Relaxed crystal structures

Li2RhBi (F-43m), relaxed in r2SCAN+rVV10:
{"group": "F-43m", "cell": {"a": 6.368}, "sites": [["Bi", "4a", 0, 0, 0], ["Li", "4b", 0.5, 0.5, 0.5], ["Rh", "4c", 0.25, 0.25, 0.25], ["Li", "4d", 0.75, 0.75, 0.75]]}

In5Bi3O (I4/mcm), relaxed in r2SCAN+rVV10:
{"group": "I4/mcm", "cell": {"a": 8.189, "c": 14.093}, "sites": [["In", "4c", 0, 0, 0], ["In", "16l", 0.1583, 0.6583, 0.1608], ["Bi", "4a", 0, 0, 0.25], ["Bi", "8h", 0.3624, 0.8624, 0], ["O", "4b", 0, 0.5, 0.25]]}

Tl5Bi3O (I4/mcm), relaxed in r2SCAN+rVV10:
{"group": "I4/mcm", "cell": {"a": 8.211, "c": 15.264}, "sites": [["Tl", "4c", 0, 0, 0], ["Tl", "16l", 0.1623, 0.6623, 0.1599], ["Bi", "4a", 0, 0, 0.25], ["Bi", "8h", 0.3692, 0.8692, 0], ["O", "4b", 0, 0.5, 0.25]]}

Tl7Pb15Bi5O (R3m), relaxed in r2SCAN+rVV10:
{"group": "R3m", "cell": {"a": 10.577, "c": 25.852}, "sites": [["O", "3a", 0, 0, 0.9778], ["Tl", "3a", 0, 0, 0.0778], ["Bi", "3a", 0, 0, 0.4212], ["Bi", "3a", 0, 0, 0.7475], ["Pb", "18c", 0.3345, -0.0042, 0.0862], ["Pb", "9b", 0.123, 0.877, 0.9687], ["Pb", "9b", 0.7778, 0.2222, 0.9757], ["Tl", "9b", 0.4436, 0.5564, 0.9712], ["Tl", "9b", 0.8883, 0.1117, 0.8621], ["Bi", "9b", 0.225, 0.775, 0.8564], ["Pb", "9b", 0.5572, 0.4428, 0.8625]]}

In33Bi31O (Pm), relaxed in r2SCAN+rVV10:
{"group": "Pm", "cell": {"a": 13.852, "b": 13.641, "c": 10.395, "beta": 89.78}, "sites": [["O", "1a", 0.0296, 0, 0.1009], ["In", "1a", 0.1622, 0, 0.2014], ["In", "2c", -0.0138, 0.1252, -0.0072], ["In", "2c", 0.2604, 0.1279, -0.002], ["In", "2c", 0.5035, 0.1256, 0.0003], ["In", "2c", 0.7479, 0.1266, -0.0026], ["In", "2c", -0.0002, 0.3784, 0.0037], ["In", "2c", 0.2485, 0.3744, 0.0074], ["In", "2c", 0.5007, 0.3774, -0.0037], ["In", "2c", 0.7505, 0.3748, -0.0046], ["In", "2c", -0.0014, 0.1226, 0.5014], ["In", "2c", 0.2531, 0.1219, 0.5026], ["In", "2c", 0.5028, 0.1285, 0.5074], ["In", "2c", 0.7502, 0.1228, 0.4998], ["In", "2c", 0.0001, 0.3702, 0.491], ["In", "2c", 0.2485, 0.3716, 0.4902], ["In", "2c", 0.4996, 0.3753, 0.5015], ["In", "2c", 0.7495, 0.3765, 0.5007], ["Bi", "1a", 0.382, 0, 0.8164], ["Bi", "1a", 0.6272, 0, 0.182], ["Bi", "1a", 0.8674, 0, 0.8077], ["Bi", "1a", 0.124, 0, 0.6837], ["Bi", "1a", 0.3871, 0, 0.3239], ["Bi", "1a", 0.6233, 0, 0.6878], ["Bi", "1a", 0.8752, 0, 0.3176], ["Bi", "1b", 0.1244, 0.5, 0.1882], ["Bi", "1b", 0.3678, 0.5, 0.8196], ["Bi", "1b", 0.6272, 0.5, 0.1788], ["Bi", "1b", 0.8768, 0.5, 0.8153], ["Bi", "1b", 0.124, 0.5, 0.6694], ["Bi", "1b", 0.3758, 0.5, 0.3158], ["Bi", "1b", 0.6229, 0.5, 0.6824], ["Bi", "1b", 0.876, 0.5, 0.3168], ["Bi", "2c", 0.1221, 0.245, 0.8286], ["Bi", "2c", 0.3804, 0.252, 0.1834], ["Bi", "2c", 0.6242, 0.2508, 0.8145], ["Bi", "2c", 0.8734, 0.2514, 0.1807], ["Bi", "2c", 0.1264, 0.2348, 0.3104], ["Bi", "2c", 0.3712, 0.2529, 0.682], ["Bi", "2c", 0.6261, 0.2503, 0.3206], ["Bi", "2c", 0.8737, 0.2506, 0.6793]]}

In32Sn2Bi30O (Pm), relaxed in r2SCAN+rVV10:
{"group": "Pm", "cell": {"a": 13.846, "b": 13.616, "c": 10.371, "beta": 89.74}, "sites": [["O", "1a", 0.0295, 0, 0.089], ["Sn", "1a", 0.1381, 0, 0.2256], ["In", "2c", -0.0164, 0.1272, -0.0148], ["In", "2c", 0.2533, 0.1186, 0.017], ["In", "2c", 0.4995, 0.1257, -0.0032], ["In", "2c", 0.7461, 0.126, -0.0034], ["In", "2c", 0.0015, 0.3775, 0.0009], ["In", "2c", 0.2509, 0.373, 0.0093], ["In", "2c", 0.5014, 0.3771, -0.0034], ["In", "2c", 0.7508, 0.375, -0.005], ["In", "2c", -0.0012, 0.1241, 0.4981], ["In", "2c", 0.2531, 0.124, 0.5012], ["In", "2c", 0.5013, 0.1299, 0.5054], ["In", "2c", 0.7494, 0.1252, 0.5021], ["In", "2c", -0.0007, 0.373, 0.4952], ["In", "2c", 0.2516, 0.3741, 0.4958], ["In", "2c", 0.5043, 0.38, 0.5119], ["In", "2c", 0.7459, 0.3814, 0.5095], ["Bi", "1a", 0.3761, 0, 0.8177], ["Bi", "1a", 0.6246, 0, 0.1796], ["Bi", "1a", 0.8658, 0, 0.8029], ["Bi", "1a", 0.1235, 0, 0.681], ["Bi", "1a", 0.3852, 0, 0.3237], ["Bi", "1a", 0.621, 0, 0.6856], ["Bi", "1a", 0.8716, 0, 0.3192], ["Bi", "1b", 0.1244, 0.5, 0.1879], ["Bi", "1b", 0.3694, 0.5, 0.8198], ["Bi", "1b", 0.6273, 0.5, 0.1785], ["Bi", "1b", 0.8766, 0.5, 0.8129], ["Bi", "1b", 0.1248, 0.5, 0.6754], ["Bi", "1b", 0.378, 0.5, 0.3188], ["Sn", "1b", 0.6234, 0.5, 0.7025], ["Bi", "1b", 0.8751, 0.5, 0.3187], ["Bi", "2c", 0.1281, 0.242, 0.8295], ["Bi", "2c", 0.3813, 0.2518, 0.1854], ["Bi", "2c", 0.6241, 0.2519, 0.8115], ["Bi", "2c", 0.8735, 0.2507, 0.1791], ["Bi", "2c", 0.1268, 0.2443, 0.3132], ["Bi", "2c", 0.3724, 0.252, 0.6858], ["Bi", "2c", 0.6263, 0.2525, 0.3233], ["Bi", "2c", 0.8737, 0.2521, 0.6817]]}

CdIn35Bi35O (Pm), relaxed in r2SCAN+rVV10:
{"group": "Pm", "cell": {"a": 14.575, "b": 14.405, "c": 10.395, "beta": 89.86}, "sites": [["O", "1a", 0.9694, 0, 0.0729], ["Cd", "1a", 0.1875, 0, 1.0007], ["In", "1a", 0.5029, 0, -0.0049], ["In", "1a", 0.8286, 0, 0.0075], ["In", "2c", 0.1656, 0.3335, 0], ["In", "2c", 0.5001, 0.3346, 0.0016], ["In", "2c", 0.8363, 0.3323, 0.0011], ["In", "2c", 1.0043, 0.1404, 0.0168], ["In", "2c", 0.3339, 0.1665, 0.0008], ["In", "2c", 0.6649, 0.1682, -0.0021], ["In", "1b", 0, 0.5, 0.0027], ["In", "1b", 0.3319, 0.5, -0.003], ["In", "1b", 0.6672, 0.5, -0.0037], ["Bi", "1a", 0.3438, 0, 0.1866], ["Bi", "1a", 0.6651, 0, 0.1838], ["Bi", "2c", 0.0009, 0.3229, 0.1801], ["Bi", "2c", 0.3332, 0.334, 0.1824], ["Bi", "2c", 0.6673, 0.3345, 0.1822], ["Bi", "2c", 0.162, 0.1637, 0.8249], ["Bi", "2c", 0.4982, 0.1684, 0.8148], ["Bi", "2c", 0.8371, 0.1637, 0.8246], ["Bi", "1b", 0.1657, 0.5, 0.816], ["Bi", "1b", 0.499, 0.5, 0.8158], ["Bi", "1b", 0.8342, 0.5, 0.8171], ["In", "1a", 0.1653, 0, 0.5045], ["In", "1a", 0.5009, 0, 0.5021], ["In", "1a", 0.8344, 0, 0.503], ["In", "2c", 0.1636, 0.3299, 0.4941], ["In", "2c", 0.5, 0.3336, 0.5053], ["In", "2c", 0.8355, 0.3314, 0.498], ["In", "2c", -0.0003, 0.1642, 0.4968], ["In", "2c", 0.3324, 0.1652, 0.4953], ["In", "2c", 0.6683, 0.1659, 0.499], ["In", "1b", 0, 0.5, 0.5029], ["In", "1b", 0.3293, 0.5, 0.4978], ["In", "1b", 0.6694, 0.5, 0.4984], ["Bi", "1a", -0.0006, 0, 0.6857], ["Bi", "1a", 0.3321, 0, 0.6835], ["Bi", "1a", 0.668, 0, 0.6844], ["Bi", "2c", 0, 0.3299, 0.6838], ["Bi", "2c", 0.3286, 0.3313, 0.6796], ["Bi", "2c", 0.6693, 0.3326, 0.6821], ["Bi", "2c", 0.1651, 0.1602, 0.3133], ["Bi", "2c", 0.5014, 0.1688, 0.3183], ["Bi", "2c", 0.8345, 0.1636, 0.3159], ["Bi", "1b", 0.1633, 0.5, 0.3156], ["Bi", "1b", 0.4998, 0.5, 0.3208], ["Bi", "1b", 0.8364, 0.5, 0.3167]]}

CdIn35Bi35O (Pm), no spin, relaxed in r2SCAN+rVV10:
{"group": "Pm", "cell": {"a": 14.561, "b": 14.427, "c": 10.372, "beta": 89.91}, "sites": [["O", "1a", 0.9715, 0, 0.0707], ["In", "1a", 0.1799, 0, 1.0137], ["In", "1a", 0.5049, 0, -0.0093], ["In", "1a", 0.8292, 0, 0.0075], ["In", "2c", 0.1656, 0.3344, 0.0024], ["In", "2c", 0.5005, 0.3351, 0.0007], ["In", "2c", 0.8355, 0.3332, 0.001], ["In", "2c", 1.0008, 0.1437, 0.0197], ["In", "2c", 0.3365, 0.1684, 0.0003], ["In", "2c", 0.6652, 0.1688, -0.0012], ["In", "1b", -0.0003, 0.5, 0.0012], ["In", "1b", 0.3326, 0.5, -0.0037], ["In", "1b", 0.6673, 0.5, -0.0046], ["Bi", "1a", 0.3464, 0, 0.1859], ["Bi", "1a", 0.6648, 0, 0.1834], ["Bi", "2c", 0, 0.3254, 0.182], ["Bi", "2c", 0.3339, 0.3351, 0.1836], ["Bi", "2c", 0.6669, 0.3353, 0.183], ["Bi", "2c", 0.1617, 0.1642, 0.8272], ["Bi", "2c", 0.4995, 0.1685, 0.8128], ["Bi", "2c", 0.8365, 0.1642, 0.8239], ["Bi", "1b", 0.1659, 0.5, 0.8158], ["Bi", "1b", 0.4994, 0.5, 0.8148], ["Bi", "1b", 0.834, 0.5, 0.8153], ["In", "1a", 0.1659, 0, 0.5059], ["Cd", "1a", 0.5008, 0, 0.5022], ["In", "1a", 0.8345, 0, 0.5058], ["In", "2c", 0.1636, 0.3293, 0.4934], ["In", "2c", 0.4993, 0.3329, 0.504], ["In", "2c", 0.8351, 0.3304, 0.4975], ["In", "2c", 0.0002, 0.1638, 0.4972], ["In", "2c", 0.3354, 0.1615, 0.4954], ["In", "2c", 0.6652, 0.1623, 0.4982], ["In", "1b", 0.0005, 0.5, 0.5038], ["In", "1b", 0.3289, 0.5, 0.5001], ["In", "1b", 0.6693, 0.5, 0.4995], ["Bi", "1a", 0.0003, 0, 0.6874], ["Bi", "1a", 0.3315, 0, 0.686], ["Bi", "1a", 0.6688, 0, 0.6866], ["Bi", "2c", -0.0001, 0.3298, 0.6839], ["Bi", "2c", 0.3277, 0.329, 0.679], ["Bi", "2c", 0.669, 0.3306, 0.6804], ["Bi", "2c", 0.1658, 0.1598, 0.3139], ["Bi", "2c", 0.501, 0.1693, 0.3158], ["Bi", "2c", 0.8339, 0.1625, 0.317], ["Bi", "1b", 0.1636, 0.5, 0.3156], ["Bi", "1b", 0.4994, 0.5, 0.3212], ["Bi", "1b", 0.8365, 0.5, 0.3174]]}

CdIn39Bi39O (Pm), relaxed in r2SCAN+rVV10:
{"group": "Pm", "cell": {"a": 9.667, "b": 9.654, "c": 25.907, "beta": 90}, "sites": [["O", "1a", 1.0035, 0, 0.0235], ["Cd", "1b", 0.2499, 0.5, -0.0005], ["In", "1b", 0.7509, 0.5, 0.0015], ["In", "1a", 0.234, 0, 0.0037], ["In", "1a", 0.771, 0, 0.0068], ["In", "2c", 0.004, 0.2357, 0.0058], ["In", "2c", 0.4963, 0.2523, 0], ["Bi", "1a", 0.4994, 0, 0.0714], ["Bi", "1b", -0.0001, 0.5, 0.0731], ["Bi", "1b", 0.4984, 0.5, 0.0736], ["Bi", "2c", 0.2451, 0.2464, 0.9286], ["Bi", "2c", 0.7545, 0.2461, 0.9309], ["In", "1a", 0.2463, 0, 0.1998], ["In", "1a", 0.7537, 0, 0.1994], ["In", "1b", 0.2452, 0.5, 0.1936], ["In", "1b", 0.7549, 0.5, 0.1936], ["In", "2c", 0.0008, 0.2461, 0.1997], ["In", "2c", 0.5004, 0.2451, 0.1936], ["Bi", "1a", -0.0006, 0, 0.2749], ["Bi", "1a", 0.5002, 0, 0.2709], ["Bi", "1b", -0.0003, 0.5, 0.2707], ["Bi", "1b", 0.4998, 0.5, 0.2646], ["Bi", "2c", 0.2432, 0.2424, 0.1233], ["Bi", "2c", 0.7586, 0.2431, 0.1232], ["In", "1a", 0.2508, 0, 0.3982], ["In", "1a", 0.7491, 0, 0.3982], ["In", "1b", 0.2514, 0.5, 0.3997], ["In", "1b", 0.7485, 0.5, 0.3999], ["In", "2c", 0.0002, 0.2508, 0.3981], ["In", "2c", 0.4999, 0.2514, 0.3998], ["Bi", "1a", 0, 0, 0.4713], ["Bi", "1a", 0.4998, 0, 0.4726], ["Bi", "1b", 0.0002, 0.5, 0.4725], ["Bi", "1b", 0.4998, 0.5, 0.4739], ["Bi", "2c", 0.2526, 0.2522, 0.3252], ["Bi", "2c", 0.7475, 0.2524, 0.3253], ["In", "1a", 0.2494, 0, 0.601], ["In", "1a", 0.7507, 0, 0.6009], ["In", "1b", 0.2498, 0.5, 0.6002], ["In", "1b", 0.7503, 0.5, 0.6001], ["In", "2c", 0, 0.2495, 0.6009], ["In", "2c", 0.5, 0.2498, 0.6], ["Bi", "1a", -0.0001, 0, 0.6746], ["Bi", "1a", 0.5003, 0, 0.674], ["Bi", "1b", -0.0002, 0.5, 0.674], ["Bi", "1b", 0.5003, 0.5, 0.6734], ["Bi", "2c", 0.249, 0.249, 0.5269], ["Bi", "2c", 0.7511, 0.2489, 0.5269], ["In", "1a", 0.2517, 0, 0.8017], ["In", "1a", 0.7479, 0, 0.8019], ["In", "1b", 0.2503, 0.5, 0.8034], ["In", "1b", 0.75, 0.5, 0.8034], ["In", "2c", -0.0004, 0.252, 0.8016], ["In", "2c", 0.5003, 0.25, 0.8033], ["Bi", "1a", 0.0003, 0, 0.8739], ["Bi", "1a", 0.499, 0, 0.877], ["Bi", "1b", 0.0008, 0.5, 0.8771], ["Bi", "1b", 0.4998, 0.5, 0.8776], ["Bi", "2c", 0.2516, 0.2514, 0.7291], ["Bi", "2c", 0.7483, 0.2513, 0.7288]]}

In27Bi25O (P1), relaxed in r2SCAN+rVV10:
{"group": "P1", "cell": {"a": 17.726, "b": 17.402, "c": 5.176, "alpha": 90, "beta": 89.96, "gamma": 89.12}, "sites": [["O", "1a", 0.9243, 0.9828, 0.2107], ["In", "1a", 0.025, 0.0032, 0.4173], ["In", "1a", 0.1269, 0.9325, -0.0053], ["In", "1a", 0.1903, 0.5417, 0.0026], ["In", "1a", 0.2773, 0.1615, 0.0101], ["In", "1a", 0.3448, 0.7693, -0.0006], ["In", "1a", 0.4256, 0.3881, 0.0064], ["In", "1a", 0.4999, 0.0007, -0.009], ["In", "1a", 0.5757, 0.6147, 0.0018], ["In", "1a", 0.6558, 0.2309, -0.0057], ["In", "1a", 0.7246, 0.844, 0.0004], ["In", "1a", 0.809, 0.4589, 0.0022], ["In", "1a", 0.8716, 0.0702, 0.9821], ["In", "1a", 0.9599, 0.6925, -0.0141], ["In", "1a", 0.0412, 0.3034, -0.013], ["In", "1a", 0.0919, 0.1144, 0.0125], ["In", "1a", 0.1514, 0.7371, 0], ["In", "1a", 0.2328, 0.3505, -0.0024], ["In", "1a", 0.315, 0.9624, 0.0169], ["In", "1a", 0.383, 0.5777, -0.0073], ["In", "1a", 0.4658, 0.1947, -0.0003], ["In", "1a", 0.5358, 0.805, 0.0015], ["In", "1a", 0.6183, 0.423, -0.0073], ["In", "1a", 0.6883, 0.0347, 0.0049], ["In", "1a", 0.7682, 0.6509, -0.0083], ["In", "1a", 0.8486, 0.2647, -0.009], ["In", "1a", 0.9086, 0.8806, 0.9927], ["In", "1a", 0.0002, 0.4991, 0.0102], ["Bi", "1a", 0.0747, 0.6204, 0.3613], ["Bi", "1a", 0.1585, 0.2356, 0.3671], ["Bi", "1a", 0.232, 0.8483, 0.3691], ["Bi", "1a", 0.307, 0.4647, 0.3639], ["Bi", "1a", 0.3894, 0.0805, 0.3738], ["Bi", "1a", 0.4586, 0.6907, 0.3638], ["Bi", "1a", 0.5413, 0.3093, 0.3632], ["Bi", "1a", 0.6096, 0.921, 0.3667], ["Bi", "1a", 0.6926, 0.5377, 0.3614], ["Bi", "1a", 0.7684, 0.152, 0.3596], ["Bi", "1a", 0.8422, 0.7655, 0.3602], ["Bi", "1a", 0.9253, 0.3787, 0.3578], ["Bi", "1a", 0.2115, 0.0454, 0.6374], ["Bi", "1a", 0.2649, 0.6568, 0.6353], ["Bi", "1a", 0.3504, 0.2747, 0.6381], ["Bi", "1a", 0.4232, 0.8832, 0.6351], ["Bi", "1a", 0.5009, 0.5008, 0.6344], ["Bi", "1a", 0.5787, 0.1159, 0.6328], ["Bi", "1a", 0.6519, 0.7285, 0.6355], ["Bi", "1a", 0.7344, 0.3442, 0.6305], ["Bi", "1a", 0.7974, 0.9563, 0.6188], ["Bi", "1a", 0.8855, 0.5732, 0.634], ["Bi", "1a", 0.9676, 0.1708, 0.6478], ["Bi", "1a", 0.0342, 0.8263, 0.6476], ["Bi", "1a", 0.1146, 0.4241, 0.6368]]}

In32GaBi31O (Pm), relaxed in r2SCAN+rVV10:
{"group": "Pm", "cell": {"a": 13.833, "b": 13.762, "c": 10.299, "beta": 89.85}, "sites": [["O", "1a", 0.0508, 0, 0.0934], ["Ga", "1a", 0.1814, 0, 0.1271], ["In", "2c", -0.0106, 0.1254, -0.0063], ["In", "2c", 0.2677, 0.1446, -0.0157], ["In", "2c", 0.5042, 0.1248, 0.0029], ["In", "2c", 0.7473, 0.1262, -0.0004], ["In", "2c", -0.0023, 0.3795, 0.0036], ["In", "2c", 0.2479, 0.3768, 0.0037], ["In", "2c", 0.5018, 0.3789, -0.0046], ["In", "2c", 0.7502, 0.3731, -0.0044], ["In", "2c", 0.0008, 0.1234, 0.5004], ["In", "2c", 0.2488, 0.1234, 0.5025], ["In", "2c", 0.4982, 0.1261, 0.499], ["In", "2c", 0.7511, 0.1227, 0.4977], ["In", "2c", 0.0001, 0.3708, 0.4925], ["In", "2c", 0.2477, 0.3732, 0.4939], ["In", "2c", 0.5007, 0.375, 0.5022], ["In", "2c", 0.7501, 0.3763, 0.501], ["Bi", "1a", 0.3803, 0, 0.8157], ["Bi", "1a", 0.6267, 0, 0.1858], ["Bi", "1a", 0.8669, 0, 0.811], ["Bi", "1a", 0.1239, 0, 0.6872], ["Bi", "1a", 0.3722, 0, 0.3175], ["Bi", "1a", 0.6218, 0, 0.6817], ["Bi", "1a", 0.8781, 0, 0.3169], ["Bi", "1b", 0.1248, 0.5, 0.1874], ["Bi", "1b", 0.3687, 0.5, 0.8161], ["Bi", "1b", 0.629, 0.5, 0.1796], ["Bi", "1b", 0.8737, 0.5, 0.814], ["Bi", "1b", 0.1221, 0.5, 0.6741], ["Bi", "1b", 0.3762, 0.5, 0.3174], ["Bi", "1b", 0.6242, 0.5, 0.6838], ["Bi", "1b", 0.876, 0.5, 0.3168], ["Bi", "2c", 0.1172, 0.2493, 0.8218], ["Bi", "2c", 0.3826, 0.2565, 0.1844], ["Bi", "2c", 0.6225, 0.2491, 0.8139], ["Bi", "2c", 0.875, 0.2497, 0.1821], ["Bi", "2c", 0.1263, 0.2421, 0.313], ["Bi", "2c", 0.3717, 0.2515, 0.6819], ["Bi", "2c", 0.6263, 0.25, 0.3191], ["Bi", "2c", 0.8741, 0.2493, 0.6804]]}

In36GaBi35O (Cm), relaxed in r2SCAN:
{"group": "Cm", "cell": {"a": 20.761, "b": 20.631, "c": 10.681, "beta": 89.9}, "sites": [["O", "2a", 0.0327, 0, 0.086], ["Ga", "2a", 0.1193, 0, 0.1203], ["In", "4b", 0.9914, 0.0835, 0.9899], ["In", "4b", 0.1796, 0.0966, 0.9877], ["In", "4b", 0.3376, 0.0836, 0.0021], ["In", "4b", 0.5007, 0.0835, -0.0012], ["In", "4b", 0.6652, 0.0821, -0.0009], ["In", "4b", 0.8297, 0.0837, 0], ["In", "4b", 0.9992, 0.2527, 0.0042], ["In", "4b", 0.1667, 0.2521, 0.0033], ["In", "4b", 0.3355, 0.2532, 0.9953], ["Bi", "2a", 0.2534, 0, 0.8236], ["Bi", "2a", 0.419, 0, 0.179], ["Bi", "2a", 0.5819, 0, 0.8205], ["Bi", "2a", 0.7489, 0, 0.1786], ["Bi", "2a", 0.9098, 0, 0.8152], ["Bi", "4b", 0.0792, 0.1652, 0.8286], ["Bi", "4b", 0.2568, 0.1718, 0.1786], ["Bi", "4b", 0.4166, 0.1669, 0.8212], ["Bi", "4b", 0.5835, 0.1655, 0.1792], ["Bi", "4b", 0.7475, 0.1673, 0.8212], ["Bi", "4b", 0.9175, 0.1649, 0.1764], ["In", "4b", 0.0008, 0.0825, 0.5], ["In", "4b", 0.1669, 0.0822, 0.5015], ["In", "4b", 0.3332, 0.0841, 0.4997], ["In", "4b", 0.4996, 0.0835, 0.5017], ["In", "4b", 0.6657, 0.0845, 0.5002], ["In", "4b", 0.8334, 0.0819, 0.4991], ["In", "4b", 0.0009, 0.2464, 0.4937], ["In", "4b", 0.1663, 0.2488, 0.494], ["In", "4b", 0.3335, 0.2501, 0.4992], ["Bi", "2a", 0.0833, 0, 0.6802], ["Bi", "2a", 0.2504, 0, 0.3236], ["Bi", "2a", 0.4149, 0, 0.6774], ["Bi", "2a", 0.5832, 0, 0.3246], ["Bi", "2a", 0.7474, 0, 0.6754], ["Bi", "2a", 0.9178, 0, 0.3235], ["Bi", "4b", 0.0853, 0.1622, 0.319], ["Bi", "4b", 0.2491, 0.1676, 0.6756], ["Bi", "4b", 0.4182, 0.1668, 0.3233], ["Bi", "4b", 0.5822, 0.17, 0.6731], ["Bi", "4b", 0.7503, 0.166, 0.3225], ["Bi", "4b", 0.9163, 0.1661, 0.6746]]}

In34GaBi33O (P1), relaxed in r2SCAN:
{"group": "P1", "cell": {"a": 20.166, "b": 20.105, "c": 5.332, "alpha": 89.9, "beta": 89.85, "gamma": 89.64}, "sites": [["O", "1a", 0.9544, 0.9727, 0.1725], ["Ga", "1a", 0.0305, 0.0186, 0.2387], ["In", "1a", 0.1364, 0.9676, 0.9759], ["In", "1a", 0.1809, 0.21, 0.0114], ["In", "1a", 0.2361, 0.4422, 0.0067], ["In", "1a", 0.2935, 0.6755, 0.004], ["In", "1a", 0.3571, 0.911, -0.006], ["In", "1a", 0.4152, 0.1484, 0.004], ["In", "1a", 0.4717, 0.3829, 0.003], ["In", "1a", 0.5284, 0.6164, 0.0037], ["In", "1a", 0.5863, 0.8512, -0.0057], ["In", "1a", 0.6481, 0.0877, -0.0067], ["In", "1a", 0.7064, 0.3235, -0.0016], ["In", "1a", 0.7641, 0.5587, 0.001], ["In", "1a", 0.8191, 0.792, -0.0012], ["In", "1a", 0.8743, 0.0243, 0.9751], ["In", "1a", 0.9408, 0.2658, -0.002], ["In", "1a", -0.0001, 0.5012, 0.0009], ["In", "1a", 0.058, 0.7352, -0.0031], ["In", "1a", 0.0353, 0.1363, 0.9766], ["In", "1a", 0.0896, 0.358, -0.0058], ["In", "1a", 0.1466, 0.5891, -0.0023], ["In", "1a", 0.2057, 0.8229, -0.0007], ["In", "1a", 0.27, 0.0611, 0.01], ["In", "1a", 0.3264, 0.2955, 0.0024], ["In", "1a", 0.3826, 0.5292, 0.0006], ["In", "1a", 0.4401, 0.7637, 0.0038], ["In", "1a", 0.5014, -0.0003, 0.0044], ["In", "1a", 0.5609, 0.2356, 0.0011], ["In", "1a", 0.6176, 0.4702, -0.0007], ["In", "1a", 0.6739, 0.7035, -0.0046], ["In", "1a", 0.7319, 0.9381, 0.001], ["In", "1a", 0.7943, 0.1766, -0.0011], ["In", "1a", 0.8524, 0.413, 0.0037], ["In", "1a", 0.9108, 0.6476, -0.0048], ["In", "1a", 0.9622, 0.8776, 0.9769], ["Bi", "1a", 0.0616, 0.2441, 0.3582], ["Bi", "1a", 0.1179, 0.4733, 0.355], ["Bi", "1a", 0.1747, 0.7073, 0.3526], ["Bi", "1a", 0.2435, 0.9397, 0.3583], ["Bi", "1a", 0.2968, 0.1778, 0.3636], ["Bi", "1a", 0.3539, 0.4122, 0.3582], ["Bi", "1a", 0.4107, 0.646, 0.3585], ["Bi", "1a", 0.4716, 0.8813, 0.355], ["Bi", "1a", 0.5319, 0.1174, 0.355], ["Bi", "1a", 0.5891, 0.3529, 0.3558], ["Bi", "1a", 0.6461, 0.5867, 0.3561], ["Bi", "1a", 0.7023, 0.8205, 0.353], ["Bi", "1a", 0.7651, 0.0572, 0.3484], ["Bi", "1a", 0.8243, 0.293, 0.3526], ["Bi", "1a", 0.8819, 0.5304, 0.3542], ["Bi", "1a", 0.9394, 0.7654, 0.3485], ["Bi", "1a", 0.1525, 0.092, 0.6522], ["Bi", "1a", 0.2084, 0.3251, 0.6491], ["Bi", "1a", 0.265, 0.559, 0.648], ["Bi", "1a", 0.3222, 0.7939, 0.6468], ["Bi", "1a", 0.3844, 0.0311, 0.649], ["Bi", "1a", 0.4433, 0.2657, 0.6471], ["Bi", "1a", 0.5001, 0.5001, 0.645], ["Bi", "1a", 0.5563, 0.7334, 0.644], ["Bi", "1a", 0.6166, 0.9697, 0.6439], ["Bi", "1a", 0.6776, 0.2062, 0.6429], ["Bi", "1a", 0.7355, 0.4413, 0.6461], ["Bi", "1a", 0.7924, 0.675, 0.643], ["Bi", "1a", 0.8459, 0.9073, 0.6307], ["Bi", "1a", 0.9123, 0.1416, 0.6509], ["Bi", "1a", 0.97, 0.3823, 0.646], ["Bi", "1a", 0.0293, 0.6181, 0.6434], ["Bi", "1a", 0.0832, 0.8564, 0.6512]]}

In31Bi29O (Cm), relaxed in r2SCAN:
{"group": "Cm", "cell": {"a": 20.859, "b": 34.164, "c": 8.761, "beta": 142.27}, "sites": [["O", "2a", 0.0853, 0, 0.1994], ["In", "2a", 0.2337, 0, 0.3714], ["In", "4b", -0.0145, 0.0501, -0.0116], ["In", "4b", 0.1731, 0.0525, -0.0104], ["In", "4b", 0.3364, 0.0495, -0.0028], ["In", "4b", 0.5022, 0.0495, -0.0056], ["In", "4b", 0.674, 0.0507, 0.0152], ["In", "4b", 0.8326, 0.0502, 0.0039], ["In", "4b", 0.002, 0.1515, 0.008], ["In", "4b", 0.1704, 0.1507, 0.01], ["In", "4b", 0.326, 0.1489, -0.028], ["In", "4b", 0.4926, 0.1485, -0.0243], ["In", "4b", 0.6677, 0.1504, 0.0008], ["In", "4b", 0.8322, 0.1503, -0.0024], ["In", "4b", -0.0021, 0.2504, -0.0085], ["In", "4b", 0.1694, 0.2509, 0.0073], ["In", "4b", 0.3322, 0.2502, -0.0021], ["Bi", "2a", 0.135, 0, -0.3561], ["Bi", "2a", 0.5363, 0, 0.3504], ["Bi", "2a", 0.4771, 0, -0.3474], ["Bi", "2a", 0.8726, 0, 0.3656], ["Bi", "2a", 0.7875, 0, -0.3693], ["Bi", "4b", -0.0286, 0.0972, -0.3284], ["Bi", "4b", 0.3719, 0.101, 0.3491], ["Bi", "4b", 0.2937, 0.0952, -0.3767], ["Bi", "4b", 0.6989, 0.1013, 0.3508], ["Bi", "4b", 0.6332, 0.1004, -0.3522], ["Bi", "4b", 0.033, 0.101, 0.354], ["Bi", "4b", 0.2013, 0.2014, 0.356], ["Bi", "4b", 0.1313, 0.2005, -0.3522], ["Bi", "4b", 0.5282, 0.1981, 0.3324], ["Bi", "4b", 0.4655, 0.1999, -0.3595], ["Bi", "4b", 0.8697, 0.1994, 0.3564], ["Bi", "4b", 0.7977, 0.1998, -0.3563]]}
